Relaxed structures from a DFT study of the gas-phase ligand exchange AlCl3 + AlH(CH3)2 → AlHCl2 + Al(CH3)2Cl

They can include metastable forms and fragments. Learned potentials proposed many of the starting structures.

A free molecule (1 Al, 2 C and 7 H atoms, singlet), relaxed in ωB97X-D3(BJ):
10
pbc="F F F"
Al -0.313 -0.629 -0.222
C 1.63 -0.495 -0.09
H 1.971 -0.946 0.86
H 1.992 0.546 -0.098
H 2.144 -1.047 -0.895
C -1.45 0.894 0.22
H -1.144 1.359 1.174
H -1.346 1.682 -0.549
H -2.52 0.643 0.29
H -0.963 -2.008 -0.69

A free molecule (1 Al, 2 C, 1 Cl and 6 H atoms, singlet), relaxed in ωB97X-D3(BJ):
10
pbc="F F F"
Al -0.339 0.305 0.347
C 1.529 0.192 0.853
H 1.633 -0.239 1.864
H 1.98 1.198 0.897
H 2.127 -0.42 0.159
C -1.19 -0.499 -1.199
H -2.014 -1.163 -0.888
H -0.493 -1.085 -1.818
H -1.643 0.278 -1.839
Cl -1.59 1.433 1.623

The products' complex (2 Al, 2 C, 3 Cl and 7 H atoms, singlet), relaxed in ωB97X-D3(BJ):
14
pbc="F F F"
Al -0.237 -0.572 2.59
Cl 0.515 -1.772 0.836
Cl -0.021 1.38 1.484
Cl -2.285 -0.966 2.808
Al 0.182 0.127 -0.464
C 1.874 0.583 -1.286
H 2.133 -0.127 -2.09
H 1.841 1.588 -1.739
H 2.699 0.574 -0.555
C -1.589 -0.018 -1.227
H -1.916 0.937 -1.672
H -2.327 -0.3 -0.459
H -1.625 -0.781 -2.022
H 0.756 -0.651 3.795

An intermediate (2 Al, 2 C, 3 Cl and 7 H atoms, singlet), relaxed in ωB97X-D3(BJ):
14
pbc="F F F"
Al 1.331 1.608 -1.072
Cl 1.764 3.379 -0.061
Cl 2.134 -0.156 0.034
Cl 1.676 1.427 -3.119
Al -0.186 -0.335 0.219
C -0.773 -1.764 -0.948
H -0.308 -1.686 -1.943
H -1.868 -1.754 -1.087
H -0.507 -2.751 -0.532
C -0.681 0.149 2.027
H -1.767 0.31 2.123
H -0.404 -0.646 2.741
H -0.174 1.074 2.347
H -0.238 1.145 -0.73

The reactants' complex (2 Al, 2 C, 3 Cl and 7 H atoms, singlet), relaxed in ωB97X-D3(BJ):
14
pbc="F F F"
Al 0.138 1.261 1.365
Cl 1.515 2.463 2.38
Cl -0.44 2.24 -0.56
Cl -1.61 0.652 2.348
Al 0.191 0.101 -1.145
C 1.187 -0.374 0.707
H 1.099 -0.657 1.775
H 2.242 -0.116 0.535
H 0.989 -1.36 0.244
C -1.426 -0.945 -1.344
H -2.023 -0.593 -2.202
H -2.063 -0.874 -0.448
H -1.206 -2.013 -1.518
H 1.408 0.214 -2.137
